Relaxed surfaces of KThPt4 (R32)

Miller indices refer to the conventional cell with roughly a = 7.1 Å, c = 29.0 Å. A slab's termination, or an adsorbate's site, needn't be the most stable one. Unless it was free, the lattice is the bulk crystal's, which may come from another functional.

A (21-37) slab (18 K, 72 Pt and 18 Th atoms), relaxed in r2SCAN with the first 41 atoms held:
108
Lattice="14.5827 0 0 -2.3216 14.3967 0 0 0 27.7403" pbc="T T F"
Th 12.335 12.56 11.668
K 7.922 0.35 11.782
Pt 8.207 12.511 11.777
Pt 12.048 9.552 11.884
Pt 7.582 3.77 12.021
K 3.503 11.21 12.284
Pt 0.675 12.878 12.394
Pt 10.734 7.27 12.734
K 1.406 7.674 12.787
Th 9.255 9.86 12.9
Pt -0.406 10.574 13.099
Th 7.291 6.21 13.303
Pt 14.178 0.408 13.581
Pt 3.036 4.47 13.556
Pt 9.746 4.954 13.579
Pt 4.572 6.617 13.643
Pt 10.083 12.681 13.629
Th 5.328 2.559 13.706
Pt 6.471 8.832 13.66
Pt 1.201 2.51 13.814
K 13.177 4.745 13.819
Pt 2.72 13.948 13.922
Pt 12.837 8.166 14.058
K 11.08 1.209 14.321
Pt 8.252 2.878 14.431
Pt 1.406 11.666 14.771
K 6.66 12.07 14.824
Th -0.073 14.256 14.937
Pt 7.17 0.573 15.137
Th 12.546 10.606 15.34
Pt 4.85 4.804 15.619
Pt 8.291 8.865 15.593
Pt 0.418 9.35 15.616
Pt 3.077 2.68 15.666
Th 10.583 6.955 15.743
Pt 9.826 11.013 15.68
Pt 11.725 13.228 15.697
Pt 6.456 6.906 15.851
K 3.849 9.141 15.856
Pt 10.296 3.947 15.959
Pt 3.509 12.562 16.096
Pt 8.84 9.067 8.064
K 7.578 2.402 8.216
Pt 1.235 1.223 8.389
Pt 4.716 4.128 8.548
K 3.152 13.061 8.566
Pt 12.42 13.066 8.818
Th 13.21 0.948 9.032
Pt 3.836 1.669 9.042
Th 8.849 11.611 9.178
Pt 0.076 3.546 9.461
Pt 4.817 10.038 9.539
Th 6.8 8.078 9.613
Pt 11.388 10.791 9.592
Pt 8.227 14.389 9.569
Pt 1.295 6.052 9.741
Pt 3.055 8.029 9.694
K 0.279 10.151 9.679
Pt 6.305 12.297 9.666
Pt 6.691 5.24 9.896
K 12.683 6.649 9.987
Pt 0.157 13.758 9.96
Pt 9.982 8.626 10.41
Pt 5.501 2.804 10.76
Th 3.853 5.533 10.753
K 10.703 3.301 10.898
Pt 8.847 6.292 11.049
Th 2.07 1.884 11.156
Pt 6.637 10.392 11.549
Pt 12.297 0.105 11.594
Pt 4.525 0.497 11.553
Pt 13.89 2.238 11.664
Pt 4.767 8.333 11.66
Pt 1.082 4.456 11.785
K 1.728 5.523 16.481
Pt -1.069 7.345 16.478
Pt 8.976 1.638 16.802
K -0.272 2.087 16.805
Th 7.517 4.246 16.937
Pt 12.336 5.073 17.096
Pt 2.973 0.956 17.592
Pt 10.151 9.201 17.609
Pt -1.082 13.362 17.623
Th 5.839 0.404 17.658
Pt 4.802 3.132 17.671
Pt 8.339 7.074 17.681
Th 1.302 11.365 17.829
Pt 11.743 11.307 17.863
Pt 0.963 8.296 18.088
Pt 11.101 2.629 18.215
K 9.53 13.687 18.197
Pt 6.103 13.835 18.282
Pt 4.481 11.776 18.363
K 7.136 10.04 18.694
Pt -0.506 6.122 18.858
Pt 3.073 9.642 18.877
K 4.83 6.349 19.039
Th 12.904 8.77 19.011
Pt 13.28 3.607 19.461
Th 8.936 1.788 19.645
Pt 8.387 5.17 19.601
Pt 10.143 7.56 19.634
Pt -0.888 11.448 19.617
Pt 0.863 13.574 19.571
Pt 6.663 3.169 19.653
Th 11.183 5.156 19.659
Pt 4.646 1.428 19.807
K 1.322 1.751 20.48
